Relaxed structures from a DFT study of an O vacancy near the interface of amorphous Al2O3 on amorphous InGa3Zn2O8

They can include metastable forms and reference structures, such as a clean host or a free molecule. Learned potentials proposed many of the starting structures, and made any amorphous part.

A periodic cell (Al104Ga60In20O315Zn40, charge +2), relaxed in HSE06:
539
Lattice="11 11 0 -11 11 0 0 0 25.3497" pbc="T T T"
Ga -2.626 3.892 0.212
O -3.092 9.366 0.224
O 7.839 9.373 0.218
Ga -2.645 14.926 0.226
O 0.322 9.887 0.335
O 0.231 20.923 0.259
In 2.538 3.88 0.353
In 2.518 14.901 0.463
O 5.609 7.186 0.666
Zn -3.425 11.294 0.707
Zn 7.5 11.312 0.704
Zn -7.423 11.709 0.662
Zn 3.585 11.729 0.748
O -5.103 7.161 0.926
Ga 3.461 7.274 0.945
Ga -1.389 9.088 0.935
Ga -5.433 16.233 0.93
Ga -1.454 20.092 0.934
Ga 5.559 16.241 0.96
Ga 3.234 18.319 1.029
O 3.706 5.425 1.092
O -2.061 5.466 1.127
O 3.695 16.511 1.086
In -0.037 6.171 1.202
O 1.533 7.699 1.173
O -5.187 14.177 1.198
O 5.746 14.182 1.222
O -2.129 16.502 1.151
In -0.112 17.179 1.194
O 1.399 18.737 1.183
O -1.985 2.845 1.599
O -2.037 13.868 1.621
O 0.338 0.999 1.719
Zn -0.031 2.905 1.661
O -8.056 13.329 1.675
Zn -0.088 13.882 1.698
O -7.759 10.177 1.762
O 0.337 12.003 1.767
O 2.935 13.335 1.789
Zn 1.496 9.589 1.949
Zn -9.609 9.823 1.871
O 8.949 10.554 2.15
O -1.976 10.492 2.199
O 3.158 10.464 2.153
O -4.672 11.334 2.189
O 6.262 11.391 2.204
O -1.128 7.761 2.327
O -1.163 18.796 2.331
O 0.7 4.528 2.391
O 0.69 15.523 2.354
Ga -4.929 13.072 2.607
Zn -2.734 6.386 2.734
O -7.092 7.843 2.692
O 3.912 7.835 2.676
Ga 6.018 13.126 2.658
O -5.034 5.446 2.824
O -4.999 16.557 2.762
Zn -2.742 17.443 2.797
Ga -5.376 7.284 3.124
O 7.209 8.06 3.113
Ga 10.257 11.424 3.11
Ga -0.648 11.338 3.172
Zn -2.304 3.684 3.264
Ga 5.576 7.344 3.263
O -3.708 7.968 3.29
Zn -2.371 14.694 3.285
Ga -7.177 9.941 3.464
In -3.697 9.998 3.505
In 7.236 10.06 3.486
Ga -8.186 13.065 3.462
Ga 2.751 12.997 3.568
O 0.337 20.875 3.583
O 0.422 9.798 3.677
Ga 3.7 10.173 3.84
O -6.336 13.539 3.839
Zn -6.194 15.561 3.848
O 1.002 6.782 3.946
Ga -0.312 8.037 3.937
O 4.621 13.491 3.94
O 7.286 13.474 3.947
O 1.01 17.785 3.906
Ga -0.264 19.093 3.928
O -3.718 13.406 3.969
Zn 4.764 15.572 3.981
Ga 1.282 4.891 4.109
Ga 1.228 15.887 4.086
Zn 2.894 7.165 4.218
O -8.177 11.413 4.155
O -0.989 1.85 4.295
O -2.286 5.251 4.306
O -0.973 12.761 4.319
O -2.324 16.253 4.31
Zn 2.884 18.162 4.319
O -5.596 9.835 4.374
O 5.38 9.883 4.479
O 1.738 3.016 4.583
O 3.157 5.232 4.631
O 1.689 14.034 4.595
O 2.714 11.532 4.716
O 3.086 16.21 4.717
O -5.954 7.248 5.035
O -8.05 8.977 5
O -2.376 10.614 5.031
O 8.544 10.71 4.998
O 5.136 7.275 5.131
O 2.98 8.905 5.106
Zn -9.442 10.354 5.105
Ga -2.654 12.486 5.247
Ga 8.324 12.58 5.228
Zn 1.223 9.612 5.514
Ga -5.467 13.447 5.533
Ga 5.435 13.455 5.641
O -5.062 15.262 5.586
O -0.94 19.028 5.611
O 5.878 15.242 5.701
Zn -0.263 3.002 5.847
O -0.567 8.278 5.757
Zn -0.215 13.878 5.817
O 0.489 15.755 5.841
O 0.61 4.816 5.909
Ga -6.37 8.887 5.917
Ga 4.702 8.871 6.028
In -3.162 5.011 6.211
O -4.317 12.17 6.16
O 6.705 12.295 6.232
In -3.168 15.965 6.229
Zn 4.828 5.823 6.312
Zn 4.843 16.961 6.394
O -2.183 2.931 6.509
In 2.478 3.84 6.508
O -2.19 13.863 6.493
In 2.402 15.006 6.559
Zn -0.272 17.367 6.61
In 9.126 9.534 6.664
Zn 2.426 11.86 6.738
O -6.912 13.449 6.71
O 0.556 21.297 6.707
Zn -0.065 6.448 6.833
In -1.929 9.503 6.794
O 3.959 13.325 6.831
O -6.403 10.446 6.986
O 4.749 10.487 7.027
O -3.913 9.125 7.258
O 7.108 9.119 7.263
O 1.366 10.28 7.275
O 1.11 13.424 7.348
O 0.97 2.486 7.422
O -1.783 5.89 7.432
Ga -4.635 10.818 7.421
Ga 6.561 10.869 7.418
O -1.865 16.841 7.48
O -4.654 6.051 7.617
O -4.739 17.059 7.614
O 1.299 18.074 7.551
O 3.65 5.104 7.679
O -6.771 8.049 7.742
Zn -9.5 11.615 7.739
O 3.692 16.12 7.73
Ga 0.847 19.778 7.811
O 1.321 7.259 7.946
O 4.151 8.184 7.896
O 8.699 11.242 8.045
O -2.232 11.233 8.065
Ga -6.546 12.917 8.424
Ga 1.028 8.946 8.496
In -2.945 13.233 8.478
In 8.067 13.274 8.496
O -0.906 19.96 8.53
Ga -7.116 9.788 8.633
Ga 4.508 12.866 8.562
O -0.855 9.04 8.661
Ga 4.144 9.872 8.712
O -4.875 12.175 8.722
Zn 2.901 17.744 8.708
Zn 2.987 6.63 8.758
In -4.84 7.813 8.806
In 6.222 7.783 8.821
O -7.852 11.735 8.842
O 6.174 12.135 8.8
O -8.933 9.507 8.918
O 3.302 11.523 8.935
Ga -5.549 15.828 8.892
Ga 5.433 15.845 8.889
O -3.878 4.033 9.006
O -3.865 15.024 8.957
Ga 0.393 13.66 9.074
Ga 0.362 2.735 9.186
Zn -2.23 5.244 9.201
Zn -2.14 16.123 9.235
O -1.306 14.245 9.446
O -1.336 3.277 9.53
O 0.231 0.852 9.617
O -5.507 9.702 9.622
O -6.526 14.31 9.618
Ga 9.587 10.89 9.728
O 4.481 14.297 9.662
O 1.601 3.923 9.846
Ga -1.434 10.925 9.774
O 0.138 11.93 9.788
O 1.589 14.93 9.77
O -6.128 6.296 9.929
O 4.855 6.296 9.914
O 5.567 9.613 9.853
Ga -1.489 18.906 9.949
O -3.205 7.205 9.953
Ga -1.542 7.945 10.03
O -3.186 18.237 10.004
O 1.929 9.363 10.184
O -0.824 6.303 10.306
Zn -9.065 11.054 10.333
Zn 1.903 11.314 10.261
O -0.806 17.269 10.28
O -2.777 12.057 10.546
Zn -4.701 11.274 10.57
O 8.278 12.021 10.555
Zn 6.381 11.251 10.658
O 2.264 17.88 10.715
Ga 3.089 3.331 10.827
O 2.3 6.702 10.786
Ga 3.036 14.363 10.807
O -1.253 20.474 11.01
O -1.397 9.506 11.077
In 0.701 5.319 11.208
In 0.768 16.376 11.186
O -8.027 9.809 11.341
O 2.418 12.753 11.442
O -8.571 12.729 11.491
In -1.829 2.601 11.69
Ga 4.23 6.422 11.685
Ga 1.994 8.27 11.747
In -1.749 13.566 11.656
Ga 4.281 17.407 11.704
Zn -3.308 6.283 11.771
Zn -3.31 17.266 11.751
Ga 2.179 19.319 11.948
O 3.572 4.64 12.049
O 3.517 15.658 12.028
O -0.022 3.528 12.104
O -2.817 4.456 12.135
O 5.32 11.934 12.14
O -5.669 12.028 12.078
O -0.024 14.594 12.054
O -2.795 15.447 12.104
O 5.92 6.886 12.396
O -5.046 6.955 12.367
Zn -7.31 11.153 12.532
O -0.704 1.053 12.83
Ga 1.077 1.517 12.8
Ga 1.245 12.378 12.832
O 3.472 7.826 12.865
O 0.54 8.323 12.929
Ga -1.265 9.1 12.894
O -0.564 12.01 12.868
O -2.625 18.905 12.943
Ga -1.19 20.096 12.86
O -2.583 7.804 12.99
O 3.441 18.486 13.039
O 0.578 19.307 12.977
O 0.66 5.647 13.289
Zn 4.27 10.659 13.277
O 0.733 16.624 13.299
O 2.261 10.858 13.408
Ga -4.746 12.823 13.418
Ga 6.179 12.914 13.395
Ga -4.343 8.238 13.534
Ga 6.633 8.195 13.515
O -9.017 11.042 13.514
O -2.893 13.059 13.569
O 8.024 13.114 13.608
O -4.934 14.632 13.699
O 5.985 14.698 13.682
Zn -6.789 15.129 13.75
Al -3.163 4.098 13.832
O -4.44 10.035 13.798
O 6.19 9.996 13.809
Al 0.183 15.03 13.814
Al -3.127 15.088 13.801
Zn 4.101 15.166 13.763
Al 0.175 4.065 13.89
O 1.393 2.776 14.032
O 1.392 13.722 14.012
Al 0.696 7.08 14.244
Al 0.726 18.046 14.27
O 9.671 10.023 14.445
O -1.298 10.008 14.476
O -1.468 4.033 14.603
Ga -1.512 11.944 14.578
Ga 9.46 11.954 14.58
O -1.445 15.013 14.574
O -3.51 5.6 14.798
Al 3.771 7.561 14.798
O -3.483 16.623 14.764
O 4.225 5.753 14.937
Al -7.266 7.504 14.862
O 4.193 16.707 15.034
O -5.229 7.602 15.11
O 5.786 7.626 15.113
O -7.589 9.313 15.113
O 3.528 9.377 15.114
Al 2.072 10.441 15.148
O 5.462 12.348 15.087
O -5.442 12.36 15.128
O 2.129 6.869 15.19
Al -8.942 10.487 15.155
O -0.655 7.278 15.318
Al -4.496 10.835 15.339
O 2.084 17.827 15.318
O -0.665 18.293 15.288
Al 6.439 10.857 15.358
O 3.356 3.462 15.492
O 3.304 14.437 15.508
Al -5.128 5.783 15.634
Al -5.103 16.805 15.609
Al -2.215 6.481 15.719
Al -2.214 17.504 15.72
Al 1.547 2.539 15.804
O 0.879 4.326 15.798
Al 2.569 5.166 15.801
Al 1.5 13.515 15.801
O 0.844 15.285 15.818
O -0.442 1.922 15.866
O -2.907 11.387 15.913
O 8.033 11.399 15.881
O -0.425 12.912 15.891
Al 2.532 16.137 15.862
Al -1.005 19.997 15.944
Al -1.028 8.979 15.97
O 0.736 9.619 16.001
O -8.648 11.975 16.044
O 2.311 11.951 15.99
O 0.714 20.674 16.024
O -2.702 8.191 16.113
O -2.686 19.23 16.104
Al -6.153 13.711 16.159
Al 4.794 13.709 16.169
Al -1.183 3.553 16.385
Al -1.127 14.581 16.363
O -5.214 9.791 16.538
O 5.845 15.115 16.483
O -5.139 15.157 16.47
O 5.804 9.796 16.576
Al -4.372 8.196 16.749
Al 6.671 8.219 16.776
Al -6.882 9.355 16.751
Al 4.148 9.354 16.836
O -1.967 5.182 16.936
O -1.942 16.197 16.914
O -2.858 2.873 16.97
O -6.907 7.641 17.02
O 4.065 7.638 16.992
O -2.833 13.891 16.956
O -4.28 6.355 17.19
O -4.245 17.387 17.167
Al -3.611 15.442 17.348
Al -3.64 4.429 17.373
Al -2.947 12.228 17.47
Al 8.03 12.207 17.483
O 2.626 5.321 17.553
O -8.034 10.211 17.642
O 2.92 10.214 17.604
O 4.385 12.92 17.648
O 2.641 16.293 17.608
O 1.642 2.595 17.743
O -6.588 12.969 17.66
O 1.636 13.573 17.75
Al 1.185 9.63 17.754
Al 1.215 20.636 17.756
Al -8.213 12.043 17.902
Al 2.75 12.034 17.906
Al 2.908 6.972 18.133
O -0.736 9.138 18.076
O -0.716 20.134 18.085
O -0.578 3.487 18.176
O 1.464 7.971 18.238
O -0.571 14.494 18.183
Al 2.928 17.968 18.153
O 1.486 18.975 18.231
Al 1.283 4.351 18.332
O -4.367 11.621 18.332
O 6.622 11.617 18.36
O 9.475 11.832 18.433
Al 1.287 15.334 18.372
Al 0.032 1.819 18.509
O -4.078 8.522 18.475
O 6.939 8.522 18.508
O -1.553 11.838 18.486
Al 0.011 12.817 18.516
O 0.211 5.739 18.603
O -9.994 11.229 18.567
O 0.973 11.223 18.562
O 0.23 16.743 18.606
Al -3.673 6.823 18.944
Al -1.431 16.075 18.945
Al -1.449 5.067 18.954
Al -0.172 7.442 18.965
Al -3.647 17.821 18.952
Al -0.149 18.455 18.953
O -3.411 4.781 19.097
O -1.922 6.869 19.082
O -3.396 15.806 19.072
O -1.899 17.876 19.075
Al 5.215 12.541 19.207
Al -5.756 12.569 19.206
Al -1.455 10.269 19.34
Al 9.577 10.283 19.318
Al -4.528 10.062 19.374
O 4.746 9.372 19.549
Al 6.462 10.023 19.477
O 3.559 6.787 19.741
O -6.176 9.355 19.672
O 3.463 11.94 19.656
O -7.497 11.954 19.658
O 3.534 17.798 19.784
O 1.995 4.255 20.049
O -4.961 6.438 20.109
O 6.057 6.444 20.111
O -4.918 13.912 20.131
O 1.985 15.24 20.087
O 0.589 1.912 20.223
O -2.948 10.065 20.222
O 8.095 10.177 20.213
O 0.572 12.911 20.23
O 6.009 13.91 20.154
Al -9.889 11.162 20.459
Al 1.077 11.169 20.469
Al -4.753 15.699 20.529
Al 6.215 15.699 20.547
Al 4.975 7.851 20.556
O -8.765 9.756 20.615
O 2.178 9.754 20.588
O -5.193 11.469 20.624
O 5.76 11.452 20.633
O -1.134 4.707 20.683
O 0.264 7.502 20.684
Al -6.007 7.835 20.656
Al -7.093 10.506 20.677
Al 3.86 10.477 20.665
O -1.124 15.711 20.668
O 0.283 18.523 20.672
O -0.433 21.333 20.743
Al 3.049 5.499 20.812
O -0.469 10.341 20.765
Al 3.02 16.505 20.844
Al 1.427 3.033 21.225
Al 1.381 14.033 21.258
O 4.467 4.589 21.38
O 6.341 8.74 21.399
Al 0.147 5.819 21.534
Al 1.81 8.162 21.52
Al -4.317 12.815 21.482
Al 6.628 12.806 21.496
O 4.449 15.636 21.459
Al 0.114 16.855 21.516
Al 1.824 19.157 21.539
O -4.671 8.576 21.652
O 3.694 8.223 21.839
O 1.907 6.271 21.905
O -7.315 8.134 21.927
Al -3.299 9.554 21.89
Al 7.714 9.645 21.861
O 1.86 17.245 21.934
O -2.639 13.328 21.992
O 8.305 13.37 21.956
O -3.71 15.865 22.027
Al -2.071 4.209 22.129
O -3.747 4.895 22.05
O -8.203 13.428 22.231
Al -2.011 15.214 22.156
O -9.896 11.422 22.257
O 1.089 11.419 22.276
O 2.751 13.456 22.279
O 0.554 3.999 22.376
O 0.454 14.958 22.401
O -6.978 10.91 22.499
O 3.982 10.94 22.485
Al -0.281 10.184 22.586
Al -6.76 14.366 22.639
Al -0.281 21.205 22.561
O -1.798 9.048 22.703
Al 4.196 14.388 22.694
O -1.144 17.058 22.746
O -1.821 20.094 22.694
O -1.091 6.014 22.798
O 7.181 11.147 22.833
O -5.269 13.444 22.842
O -3.798 11.075 22.861
O 5.677 13.435 22.869
O 0.914 8.84 23.04
Al -8.42 11.81 23.033
O 0.891 19.848 23.031
Al 2.556 11.825 23.064
O 5.095 6.424 23.374
Al 4.29 7.932 23.444
Al -4.346 16.767 23.419
Al -4.342 5.769 23.48
Al -1.646 7.472 23.539
Al -6.718 7.921 23.543
Al -5.522 10.78 23.547
Al 5.448 10.844 23.513
Al -2.466 12.328 23.47
Al 8.528 12.418 23.461
Al -1.685 18.503 23.51
O -5.898 6.419 23.646
O 10.026 11.517 23.842
O -1.674 3.727 23.913
O -0.96 11.453 23.901
Al 0.088 3.989 24.035
O -3.311 7.107 24.025
O -1.671 14.797 23.966
O -3.357 18.137 23.979
O 5.484 9.156 24.066
Al 0.097 14.945 24.085
O -5.534 9.13 24.217
O -6.878 14.465 24.397
O 4.081 14.461 24.456
O 2.984 8.052 24.633
O 2.177 11.538 24.733
O -8.862 11.565 24.685
O 2.925 19.052 24.676
O -4.3 4.553 24.838
Al 1.142 8.405 24.781
Al -5.22 13.579 24.759
Al 5.748 13.591 24.794
O -4.313 15.586 24.809
Al 1.074 19.425 24.777
O 5.16 11.849 24.939
O -5.827 11.861 24.907
O -3.402 12.896 24.87
O 7.572 12.922 24.877
O 0.979 5.156 24.999
O -0.639 7.716 24.99
Al 6.647 8.202 25.018
O 0.963 16.144 25.026
O -0.702 18.724 24.972
O 0.569 2.622 25.058
Al -4.298 8.168 25.086
O 0.577 13.584 25.1
Al 0.421 0.78 25.187
Al 0.463 11.742 25.267
